Relaxed structures from a DFT study of an ordered monolayer of the phosphonic acid C11H25O3P (R-PO(OH)2 → RPO3H* + ½ H2, R = undecyl) on bare Cu(111)

They can include metastable forms, forms that only their symmetry keeps from distorting, and reference structures, such as a clean host or a free molecule. Many lattices were held, and may come from another functional. Learned potentials proposed many of the starting structures, and made any amorphous part.

A slab (22 C, 28 Cu, 48 H, 6 O and 2 P atoms), relaxed in rev-vdW-DF2 with the first 14 atoms held:
106
Lattice="-6.2938 6.5407 0 -3.7763 -2.1802 0 0 0 42" pbc="T T F"
Cu -3.776 -0.727 1
Cu -1.259 -0.727 1
Cu -5.035 1.453 1
Cu -2.518 1.453 1
Cu -8.811 3.634 1
Cu -6.294 3.634 1
Cu -3.776 3.634 1
Cu -2.518 -1.453 3.055
Cu -6.294 0.727 3.055
Cu -3.776 0.727 3.055
Cu -1.259 0.727 3.055
Cu -7.553 2.907 3.055
Cu -5.035 2.907 3.055
Cu -6.294 5.087 3.055
Cu -5.024 -0.009 5.112
Cu -2.513 -0.022 5.142
Cu -3.797 2.197 5.13
Cu -6.31 2.16 5.167
Cu -10.059 4.356 5.206
Cu -7.556 4.372 5.168
Cu -5.019 4.37 5.174
Cu -2.522 1.45 7.084
Cu -5.083 1.441 7.174
Cu -6.29 3.621 7.155
Cu -3.775 -0.702 7.256
Cu -1.254 -0.708 7.286
Cu -8.781 3.623 7.28
Cu -3.792 3.598 7.359
O -4.407 0.583 8.923
O -1.066 -0.249 9.307
O -3.787 3.042 9.293
O -8.674 3.533 9.314
H -1.988 0.666 10.043
P -3.968 1.671 9.951
H -7.426 3.861 10.019
P -6.204 5.681 10.131
O -6.593 4.215 10.539
O -2.645 1.169 10.654
H -6.082 2.02 10.956
H -3.18 -1.088 11.325
C -5.095 1.737 11.346
H -5.179 0.704 11.722
C -9.645 4.411 11.651
H -4.468 3.698 12.03
H -8.666 4.039 12.006
H -1.594 0.298 12.418
C -4.636 2.692 12.453
C -0.6 0.008 12.791
H -3.663 2.356 12.857
H -6.626 3.119 13.162
H -6.981 5.519 13.18
H -3.772 -0.215 13.481
C -5.66 2.781 13.584
C -3.97 -1.214 13.916
H -5.845 1.77 13.997
H -5.009 4.72 14.286
H -3.009 -1.544 14.358
H -2.195 1.452 14.568
C -5.238 3.723 14.71
C -1.243 1.107 15.018
H -4.289 3.364 15.154
H -7.24 4.222 15.356
H -1.46 0.115 15.458
H -4.363 0.881 15.675
C -6.29 3.872 15.808
C -4.6 -0.104 16.123
H -6.514 2.878 16.242
H -5.637 5.821 16.482
H -3.657 -0.459 16.582
H -2.817 2.63 16.756
C -5.877 4.833 16.921
C -5.654 0.08 17.214
H -4.935 4.475 17.382
H -7.877 5.368 17.552
H -2.128 1.276 17.654
H -4.964 2.02 17.887
C -6.935 5.006 18.01
C -5.224 1.038 18.326
H -7.174 4.019 18.45
H -3.748 -1.768 18.678
H -4.291 0.66 18.79
H -7.21 1.623 18.943
C -6.508 5.968 19.119
C -6.286 1.229 19.409
H -5.565 5.602 19.57
H -2.198 -0.006 19.773
H -2.785 2.424 19.83
H -5.557 3.141 20.121
C -1.26 -0.393 20.218
C -5.857 2.162 20.542
H -7.811 5.16 20.646
H -4.328 -0.652 20.903
H -4.95 1.753 21.028
H -7.843 2.789 21.107
C -0.807 0.544 21.337
C -6.943 2.371 21.597
H -3.644 -2.023 21.775
H -2.79 1.131 22.037
H -3.474 3.569 21.999
C -1.847 0.725 22.442
H -6.226 4.28 22.381
C -6.518 3.282 22.747
H -2.083 -0.235 22.929
H -1.491 1.419 23.22
H -5.654 2.861 23.287
H -7.334 3.416 23.476

A slab (22 C, 28 Cu, 48 H, 6 O and 2 P atoms), relaxed in rev-vdW-DF2 with the first 14 atoms held:
106
Lattice="-6.2938 6.5407 0 -3.7763 -2.1802 0 0 0 42" pbc="T T F"
Cu -3.776 -0.727 1
Cu -1.259 -0.727 1
Cu -5.035 1.453 1
Cu -2.518 1.453 1
Cu -8.811 3.634 1
Cu -6.294 3.634 1
Cu -3.776 3.634 1
Cu -2.518 -1.453 3.055
Cu -6.294 0.727 3.055
Cu -3.776 0.727 3.055
Cu -1.259 0.727 3.055
Cu -7.553 2.907 3.055
Cu -5.035 2.907 3.055
Cu -6.294 5.087 3.055
Cu -6.287 2.175 5.103
Cu -3.761 2.166 5.132
Cu -5.042 4.37 5.12
Cu -5.013 -0.005 5.19
Cu -2.513 0.007 5.17
Cu -0.009 -0.004 5.211
Cu -7.575 4.362 5.18
Cu -6.338 3.61 7.148
Cu -3.77 3.639 7.106
Cu -5.01 1.493 7.207
Cu -3.771 -0.712 7.272
Cu -1.284 -0.735 7.272
Cu -2.494 1.529 7.258
Cu -8.853 3.576 7.296
O -5.502 2.758 8.956
O -2.663 -0.711 9.059
O -2.331 1.792 9.349
O -8.741 3.045 9.292
H -4.981 0.287 10.029
P -2.747 0.471 10.048
H -7.695 3.768 9.991
P -5.472 3.925 9.965
O -4.196 0.604 10.633
O -6.905 4.154 10.553
H -7.191 1.481 11.127
H -0.685 0.201 11.196
C -4.475 3.602 11.429
C -1.74 0.182 11.517
H -4.665 2.555 11.715
H -1.945 -0.858 11.823
H -5.684 0.009 12.345
H -8.46 3.424 12.261
C -4.787 4.557 12.592
C -1.989 1.145 12.685
H -5.839 4.427 12.9
H -3.018 1.012 13.062
H -3.735 -1.197 13.42
H -6.587 2.217 13.458
C -0.989 0.924 13.823
C -7.642 2.145 13.788
H -1.095 -0.105 14.221
H -3.994 3.291 14.164
H -4.81 0.779 14.547
H -7.751 4.169 14.534
C -7.883 3.139 14.923
C -4.927 -0.244 14.957
H -2.186 1.889 15.346
H -5.162 5.257 15.254
H -2.908 -0.411 15.723
H -5.905 2.963 15.777
C -3.944 -0.439 16.11
C -6.958 2.93 16.119
H -4.075 -1.453 16.539
H -7.108 1.911 16.528
H -3.964 1.616 16.788
H -7 4.975 16.822
C -4.105 0.603 17.216
C -7.159 3.957 17.232
H -5.147 0.582 17.589
H -8.213 3.933 17.57
H -2.102 0.436 18.024
H -5.182 3.761 18.09
C -3.146 0.414 18.39
C -6.236 3.746 18.43
H -3.292 -0.597 18.821
H -6.402 2.731 18.845
H -3.155 2.471 19.065
H -6.245 5.795 19.125
C -3.324 1.461 19.49
C -6.427 4.782 19.537
H -4.375 1.455 19.835
H -7.485 4.779 19.864
H -1.345 1.258 20.345
H -4.463 4.551 20.416
C -2.398 1.255 20.687
C -5.52 4.557 20.745
H -2.57 0.246 21.111
H -5.71 3.547 21.161
H -6.157 1.125 21.368
H -9.27 4.424 21.435
C -2.578 2.3 21.788
C -5.701 5.599 21.849
H -3.635 2.312 22.11
H -6.76 5.616 22.165
H -4.388 -0.121 22.707
H -7.518 3.159 22.776
C -5.452 -0.119 22.998
C -8.583 3.169 23.063
H -1.892 1.086 23.466
H -5.033 4.375 23.528
H -5.588 0.659 23.767
H -8.716 3.945 23.833

A slab (22 C, 28 Cu, 48 H, 6 O and 2 P atoms), relaxed in rev-vdW-DF2 with the first 14 atoms held:
106
Lattice="-6.2938 6.5407 0 -3.7763 -2.1802 0 0 0 42" pbc="T T F"
Cu -3.776 -0.727 1
Cu -1.259 -0.727 1
Cu -5.035 1.453 1
Cu -2.518 1.453 1
Cu -8.811 3.634 1
Cu -6.294 3.634 1
Cu -3.776 3.634 1
Cu -2.518 -1.453 3.055
Cu -6.294 0.727 3.055
Cu -3.776 0.727 3.055
Cu -1.259 0.727 3.055
Cu -7.553 2.907 3.055
Cu -5.035 2.907 3.055
Cu -6.294 5.087 3.055
Cu -5.028 -0.006 5.103
Cu -2.504 -0.015 5.129
Cu -3.786 2.189 5.12
Cu -6.317 2.179 5.185
Cu -10.047 4.355 5.186
Cu -7.546 4.366 5.167
Cu -5.043 4.353 5.211
Cu -2.508 1.458 7.104
Cu -3.745 -0.687 7.205
Cu -5.077 1.428 7.152
Cu -1.231 -0.65 7.252
Cu -8.805 3.649 7.263
Cu -6.317 3.624 7.274
Cu -3.817 3.573 7.303
O -4.254 0.573 8.952
O -7.657 3.651 9.038
O -1.059 -0.388 9.347
O -3.74 3.043 9.312
H -3.703 -1.909 10.017
H -6.454 1.565 10.007
P -4.23 1.729 9.973
P -7.757 4.825 10.039
O -2.913 -1.602 10.622
O -5.66 1.934 10.575
H -2.164 1.452 11.12
H -5.696 4.555 11.189
C -3.222 1.389 11.427
C -6.752 4.526 11.506
H -3.412 0.338 11.696
H -6.952 3.481 11.797
H -3.416 3.374 12.304
H -0.618 -0.021 12.371
C -3.53 2.32 12.609
C -7.009 5.469 12.688
H -4.584 2.192 12.912
H -8.046 5.339 13.046
H -8.769 3.086 13.447
H -5.333 -0.062 13.475
C -2.613 2.047 13.801
C -6.028 5.205 13.834
H -2.754 1.003 14.145
H -6.152 4.164 14.195
H -3.536 -1.507 14.629
H -6.469 1.868 14.61
C -6.626 0.829 14.963
C -6.193 6.179 14.999
H -3.91 2.955 15.279
H -0.94 -0.406 15.374
H -4.662 0.587 15.837
H -7.962 3.775 15.785
C -5.72 0.563 16.164
C -9.005 3.744 16.158
H -2.12 1.714 16.537
H -5.38 4.896 16.543
H -2.716 -0.769 16.916
H -5.743 2.586 16.929
C -5.918 1.558 17.307
C -9.168 4.745 17.303
H -6.975 1.536 17.637
H -3.921 -1.82 17.663
H -7.176 4.518 18.124
H -3.95 1.304 18.168
C -5.005 1.297 18.504
C -8.224 4.499 18.48
H -5.191 0.275 18.89
H -8.389 3.476 18.875
H -1.929 -0.007 19.216
H -4.991 3.328 19.25
C -2.105 -1.028 19.61
C -5.184 2.307 19.637
H -3.158 -1.038 19.952
H -6.241 2.306 19.966
H -3.22 2.03 20.506
H -6.423 5.273 20.468
C -4.277 2.041 20.838
C -7.477 5.268 20.805
H -4.479 1.024 21.229
H -7.659 4.25 21.204
H -1.16 0.762 21.531
H -4.223 4.071 21.574
C -1.364 -0.251 21.928
C -4.443 3.059 21.966
H -2.424 -0.241 22.244
H -5.503 3.084 22.282
H -6.265 0.574 22.889
H -9.475 3.842 22.854
C -6.764 6.023 23.139
C -3.554 2.77 23.174
H -3.792 1.787 23.614
H -6.987 5.039 23.585
H -0.609 0.244 23.922
H -3.679 3.529 23.962

A slab (22 C, 28 Cu, 48 H, 6 O and 2 P atoms), relaxed in rev-vdW-DF2 with the first 14 atoms held:
106
Lattice="-6.2938 6.5407 0 -3.7763 -2.1802 0 0 0 42" pbc="T T F"
Cu -3.776 -0.727 1
Cu -1.259 -0.727 1
Cu -5.035 1.453 1
Cu -2.518 1.453 1
Cu -8.811 3.634 1
Cu -6.294 3.634 1
Cu -3.776 3.634 1
Cu -2.518 -1.453 3.055
Cu -6.294 0.727 3.055
Cu -3.776 0.727 3.055
Cu -1.259 0.727 3.055
Cu -7.553 2.907 3.055
Cu -5.035 2.907 3.055
Cu -6.294 5.087 3.055
Cu -5.022 -0.005 5.14
Cu -3.764 2.177 5.106
Cu -2.51 -0.033 5.175
Cu -0.016 -0.008 5.168
Cu -6.303 2.182 5.162
Cu -5.042 4.334 5.162
Cu -7.537 4.36 5.181
Cu -5.001 1.439 7.136
Cu -2.492 1.445 7.151
Cu -8.829 3.605 7.157
Cu -3.758 3.642 7.217
Cu -3.781 -0.746 7.254
Cu -6.324 3.624 7.32
Cu -7.556 5.785 7.34
O -3.974 2.406 8.845
O -3.822 -0.499 9.262
O -6.36 3.198 9.299
O -7.61 5.674 9.431
H -4.848 0.379 9.907
P -5.12 2.54 9.898
P -2.655 -0.949 10.167
H -6.31 5.926 10.19
O -5.43 1.069 10.405
O -9.251 4.126 10.672
H -4.378 4.451 11.088
H -2.394 1.132 11.214
C -4.571 3.405 11.372
C -2.662 0.135 11.609
H -3.605 2.954 11.648
H -3.722 0.205 11.916
H -6.527 3.764 12.267
C -5.557 3.308 12.541
H -0.741 -0.307 12.554
C -1.803 -0.197 12.834
H -5.765 2.245 12.761
H -2.124 -1.163 13.267
H -5.428 -0.297 13.405
H -8.631 2.876 13.61
C -4.997 3.974 13.799
C -1.955 0.923 13.871
H -3.986 3.567 13.998
H -3.029 1.041 14.121
H -3.861 -1.588 14.913
H -6.868 4.208 14.866
C -5.865 3.772 15.039
C -1.158 0.718 15.157
H -6.032 2.688 15.195
H -1.472 -0.227 15.642
H -4.778 0.638 15.661
C -5.102 -0.306 16.145
H -8.836 3.27 16.145
C -5.257 4.373 16.305
H -2.403 2.006 16.373
H -4.265 3.911 16.485
H -3.252 -0.635 17.222
C -4.329 -0.497 17.449
H -7.109 4.685 17.377
C -6.129 4.197 17.547
H -6.351 3.123 17.692
H -0.882 0.742 17.934
H -4.155 1.603 17.958
C -4.493 0.661 18.435
H -5.57 0.803 18.656
H -9.046 3.653 18.673
C -5.5 4.761 18.819
H -4.524 4.265 18.994
H -2.656 0.304 19.523
C -3.732 0.45 19.744
H -7.361 5.076 19.874
C -6.38 4.594 20.057
H -4.076 -0.493 20.214
H -6.6 3.519 20.207
H -3.524 2.538 20.283
C -3.89 1.597 20.742
H -4.967 1.76 20.947
H -9.341 4.069 21.185
C -5.766 5.17 21.331
H -4.779 4.702 21.507
H -2.081 1.195 21.857
C -3.156 1.362 22.063
H -7.644 5.408 22.37
H -3.527 0.424 22.52
H -6.692 1.272 22.64
C -6.645 4.978 22.567
H -6.812 3.897 22.728
C -3.317 2.513 23.055
H -4.381 2.683 23.291
H -9.684 4.505 23.711
C -6.063 5.6 23.835
H -2.791 2.312 24.001
H -5.086 5.155 24.086
H -6.73 5.453 24.7

A slab (11 C, 16 Cu, 24 H, 3 O and 1 P atoms), relaxed in rev-vdW-DF2 with the first 8 atoms held:
55
Lattice="-2.5175 4.3604 0 -3.7763 -2.1802 0 0 0 42" pbc="T T F"
Cu -3.776 -0.727 1
Cu -1.259 -0.727 1
Cu -5.035 1.453 1
Cu -2.518 1.453 1
Cu -2.517 -1.454 3.055
Cu -3.776 0.727 3.055
Cu -1.259 0.727 3.055
Cu -2.517 2.907 3.055
Cu -5 0.019 5.146
Cu -2.497 0.008 5.114
Cu -6.281 2.184 5.175
Cu -3.778 2.198 5.155
Cu -2.496 1.483 7.132
Cu -3.742 -0.7 7.208
Cu -1.238 -0.693 7.229
Cu -5.013 1.43 7.279
O -2.219 -0.424 9.044
O -5.167 1.431 9.335
P -4.71 2.745 10.027
H -2.489 2.917 10.052
O -3.271 2.547 10.628
H -4.276 -1.14 10.996
C -3.276 -1.322 11.432
H -2.749 0.749 11.775
H -5.862 2.088 11.99
C -2.875 -0.174 12.36
H -1.902 -0.396 12.834
H -4.921 0.191 12.95
C -3.936 0.055 13.438
H -3.562 2.165 13.703
H -4.034 -0.855 14.063
C -3.648 1.259 14.333
H -2.663 1.136 14.82
H -5.706 1.585 14.912
C -4.719 1.479 15.4
H -1.877 -0.759 15.655
H -4.795 0.573 16.034
C -4.459 2.694 16.288
H -3.468 2.593 16.769
H -3.998 -1.356 16.883
C -3.006 -1.459 17.363
H -2.682 0.663 17.63
H -5.588 1.991 17.991
C -2.744 -0.249 18.257
H -1.75 -0.354 18.732
H -4.793 0.08 18.868
C -3.801 -0.047 19.341
H -3.434 2.06 19.639
H -3.876 -0.965 19.954
C -3.514 1.144 20.254
H -2.522 1.008 20.722
H -5.569 1.488 20.908
C -4.566 1.349 21.343
H -4.618 0.475 22.014
H -4.342 2.233 21.962

A slab (11 C, 16 Cu, 24 H, 3 O and 1 P atoms), relaxed in rev-vdW-DF2 with the first 8 atoms held:
55
Lattice="5.035 0 0 2.5175 4.3604 0 0 0 42" pbc="T T F"
Cu 2.518 1.453 1
Cu 5.035 1.453 1
Cu 3.776 3.634 1
Cu 6.294 3.634 1
Cu 1.259 0.727 3.055
Cu 3.776 0.727 3.055
Cu 2.518 2.907 3.055
Cu 5.035 2.907 3.055
Cu 3.779 2.194 5.135
Cu 6.29 2.184 5.099
Cu 5.029 4.348 5.15
Cu 2.522 4.352 5.16
Cu 2.514 1.452 7.117
Cu 5.024 1.454 7.169
Cu 6.284 3.648 7.207
Cu 3.776 3.645 7.301
O 6.346 2.635 8.989
O 3.672 3.572 9.443
H 2.364 0.445 9.867
P 2.538 2.662 9.917
O 3.069 1.146 10.029
H 5.217 1.993 11.473
H 6.658 4.125 11.536
C 2.037 3.105 11.592
C 6.054 2.123 12.183
H 2.951 3.151 12.211
H 1.488 1.126 12.291
H 5.015 3.562 13.421
H 3.717 1.385 13.486
C 5.521 2.583 13.54
C 4.557 1.586 14.179
H 6.368 2.767 14.229
H 5.071 0.613 14.311
H 3.497 3.031 15.391
H 2.195 0.872 15.474
C 4.006 2.055 15.524
C 3.038 1.065 16.166
H 4.847 2.25 16.217
H 3.546 0.088 16.297
H 1.986 2.512 17.382
H 0.681 0.358 17.477
C 2.495 1.537 17.513
C 1.531 0.544 18.161
H 3.34 1.731 18.201
H 4.558 3.928 18.278
H 5.526 1.978 19.409
C 1 1 19.52
H 6.739 4.187 19.475
H 1.85 1.179 20.207
C 2.557 4.358 20.158
H 3.067 3.382 20.252
C 4.561 0.44 21.526
H 4.029 1.405 21.459
H 6.382 4.063 21.957
H 0.358 0.572 22.238

A slab (11 C, 16 Cu, 24 H, 3 O and 1 P atoms), relaxed in rev-vdW-DF2 with the first 8 atoms held:
55
Lattice="5.035 0 0 2.5175 4.3604 0 0 0 42" pbc="T T F"
Cu 2.518 1.453 1
Cu 5.035 1.453 1
Cu 3.776 3.634 1
Cu 6.294 3.634 1
Cu 1.259 0.727 3.055
Cu 3.776 0.727 3.055
Cu 2.518 2.907 3.055
Cu 5.035 2.907 3.055
Cu 3.774 2.18 5.101
Cu 6.298 2.19 5.135
Cu 2.513 4.342 5.152
Cu 5.04 4.347 5.161
Cu 5.036 1.447 7.118
Cu 2.507 1.45 7.17
Cu 3.766 3.639 7.207
Cu 6.293 3.643 7.305
O 3.809 2.666 9.005
O 6.173 3.604 9.439
H 4.885 0.468 9.857
P 5.047 2.686 9.917
O 5.59 1.172 10.003
H 2.695 2.01 11.486
C 4.556 3.11 11.601
H 4.139 4.129 11.557
C 3.543 2.12 12.187
H 5.474 3.153 12.217
H 4.008 1.118 12.263
H 1.217 1.369 13.501
H 2.535 3.535 13.479
C 3.032 2.549 13.564
C 2.066 1.544 14.189
H 3.891 2.704 14.245
H 2.573 0.564 14.291
H 6.059 2.962 15.45
H 4.752 0.805 15.496
C 1.532 1.983 15.552
C 0.568 0.979 16.183
H 2.382 2.159 16.24
H 3.592 4.36 16.286
H 4.567 2.4 17.446
H 3.252 0.251 17.5
C 5.073 1.42 17.547
C 4.112 0.415 18.18
H 5.925 1.593 18.232
H 7.135 3.793 18.264
H 3.076 1.811 19.476
H 4.311 4.002 19.5
C 3.595 0.835 19.557
H 4.453 1.004 20.236
C 5.167 4.171 20.181
H 5.689 3.198 20.254
H 1.598 1.183 21.514
C 2.139 0.222 21.56
H 3.968 3.831 21.979
H 2.973 0.347 22.271

A slab (11 C, 20 Cu, 24 H, 3 O and 1 P atoms), relaxed in rev-vdW-DF2 with the first 10 atoms held:
59
Lattice="-5.035 4.3604 0 -3.7763 -2.1802 0 0 0 42" pbc="T T F"
Cu -3.776 -0.727 1
Cu -1.259 -0.727 1
Cu -7.552 1.453 1
Cu -5.035 1.453 1
Cu -2.518 1.453 1
Cu -2.518 -1.453 3.055
Cu -6.294 0.727 3.055
Cu -3.776 0.727 3.055
Cu -1.259 0.727 3.055
Cu -5.035 2.907 3.055
Cu -5.035 -0.005 5.129
Cu -2.504 -0.029 5.139
Cu -3.777 2.159 5.123
Cu -6.302 2.164 5.189
Cu -5.042 4.317 5.156
Cu -3.79 -0.754 7.165
Cu -7.549 1.431 7.217
Cu -5.001 1.399 7.222
Cu -2.484 1.423 7.171
Cu -1.309 -0.737 7.324
O -4.038 2.52 8.958
O -6.43 3.314 9.412
P -5.042 3.021 10.029
H -7.579 2.671 10.178
O -8.265 2.134 10.736
H -5.653 0.889 10.762
H -3.141 1.065 11.186
C -5.199 1.75 11.287
C -3.888 1.328 11.959
H -5.938 2.093 12.032
H -4.506 -0.711 12.274
H -3.473 2.174 12.535
H -2.033 -0.48 12.829
C -4.106 0.123 12.876
C -2.833 -0.338 13.582
H -4.88 0.366 13.63
H -8.366 1.924 13.668
H -2.47 0.459 14.259
C -3.026 -1.634 14.368
H -5.967 2.178 14.444
H -3.871 -1.514 15.074
C -6.819 2.285 15.142
H -3.545 2.361 15.204
H -6.523 3.085 15.847
C -7.015 0.978 15.91
H -4.935 0.387 15.976
H -4.086 3.272 16.615
C -5.776 0.525 16.682
H -2.554 0.616 16.792
H -5.458 1.33 17.371
H -3.916 -1.367 17.487
C -2.211 1.417 17.475
C -4.736 -1.232 18.217
H -3.035 1.565 18.2
H -6.526 3.194 18.349
H -4.398 -0.431 18.9
C -1.159 -0.345 19.006
H -5.261 3.696 19.499
H -1.926 -0.22 19.789

A slab (11 C, 20 Cu, 24 H, 3 O and 1 P atoms), relaxed in rev-vdW-DF2 with the first 10 atoms held:
59
Lattice="-5.035 4.3604 0 -3.7763 -2.1802 0 0 0 42" pbc="T T F"
Cu -3.776 -0.727 1
Cu -1.259 -0.727 1
Cu -7.552 1.453 1
Cu -5.035 1.453 1
Cu -2.518 1.453 1
Cu -2.518 -1.453 3.055
Cu -6.294 0.727 3.055
Cu -3.776 0.727 3.055
Cu -1.259 0.727 3.055
Cu -5.035 2.907 3.055
Cu -5.033 -0.012 5.125
Cu -2.516 -0.027 5.111
Cu -5.025 4.324 5.145
Cu -6.297 2.133 5.176
Cu -3.796 2.169 5.181
Cu -3.771 -0.758 7.175
Cu -2.496 1.395 7.157
Cu -6.307 3.62 7.183
Cu -7.577 1.435 7.308
Cu -5.018 1.396 7.272
O -4.984 1.164 9.28
O -7.468 1.768 9.288
H -3.728 1.448 9.963
P -6.322 1.113 10.065
O -2.84 1.775 10.393
H -5.392 3.861 11.038
H -2.089 -0.587 11.332
C -6.093 1.894 11.672
C -6.149 3.424 11.713
H -5.127 1.523 12.061
H -6.872 1.469 12.331
H -4.042 -0.613 12.688
H -1.998 1.4 12.992
C -0.904 -0.452 13.15
C -4.781 -1.121 13.339
H -4.952 3.559 13.514
H -1.647 -0.945 13.808
H -3.982 1.342 14.391
H -5.709 1.13 14.708
C -4.566 -0.703 14.794
C -4.703 0.799 15.034
H -3.566 -1.039 15.13
H -1.515 0.939 15.436
H -3.972 3.267 16.069
H -5.69 3.003 16.382
C -4.491 1.211 16.49
C -4.676 2.709 16.718
H -3.476 0.91 16.817
H -5.195 0.651 17.137
H -2.778 -1.332 17.694
H -0.707 0.535 18.025
C -4.481 3.15 18.167
C -3.459 -1.893 18.363
H -3.456 2.891 18.5
H -5.167 2.579 18.823
C -3.268 -1.42 19.802
H -3.44 -0.336 19.897
H -7.28 2.732 20.157
H -3.966 -1.931 20.484

A slab (11 C, 20 Cu, 24 H, 3 O and 1 P atoms), relaxed in rev-vdW-DF2 with the first 10 atoms held:
59
Lattice="-5.035 4.3604 0 -3.7763 -2.1802 0 0 0 42" pbc="T T F"
Cu -3.776 -0.727 1
Cu -1.259 -0.727 1
Cu -7.552 1.453 1
Cu -5.035 1.453 1
Cu -2.518 1.453 1
Cu -2.518 -1.453 3.055
Cu -6.294 0.727 3.055
Cu -3.776 0.727 3.055
Cu -1.259 0.727 3.055
Cu -5.035 2.907 3.055
Cu -5.029 -0.029 5.131
Cu -6.294 2.172 5.138
Cu -3.772 2.153 5.115
Cu -2.522 -0.044 5.191
Cu -0.023 -0.012 5.172
Cu -7.548 1.399 7.16
Cu -5.03 1.432 7.179
Cu -2.531 1.45 7.187
Cu -3.792 -0.739 7.281
Cu -6.297 3.566 7.302
O -4.293 -0.562 9.219
O -6.22 3.509 9.334
H -7.162 2.636 10.044
P -0.552 0.351 10.084
O -7.909 2.104 10.531
H -6.204 0.358 11.159
H -2.417 0.111 11.57
C -1.461 0.657 11.623
H -4.569 0.551 11.785
C -5.497 -0.036 11.908
H -0.874 0.191 12.435
H -7.13 1.988 12.834
C -6.056 0.182 13.316
H -3.184 1.737 13.455
H -5.5 2.268 13.454
C -6.406 1.644 13.594
H -5.324 -0.178 14.066
H -3.07 -0.711 14.463
C -6.977 1.883 14.991
H -1.449 -0.372 15.074
H -4.086 3.415 15.142
C -2.334 -1.021 15.232
H -6.242 1.566 15.756
H -4.049 0.996 16.055
C -2.912 -0.751 16.622
H -2.427 1.355 16.647
H -3.795 -1.4 16.788
C -3.308 0.709 16.826
H -2.174 -1.043 17.394
H -5.011 2.731 17.572
H -7.185 0.935 18.192
C -3.88 1.009 18.212
H -4.754 0.355 18.401
C -4.291 2.473 18.371
H -3.131 0.747 18.986
C -4.898 2.799 19.734
H -5.172 3.865 19.809
H -5.809 2.205 19.917
H -4.189 2.577 20.549
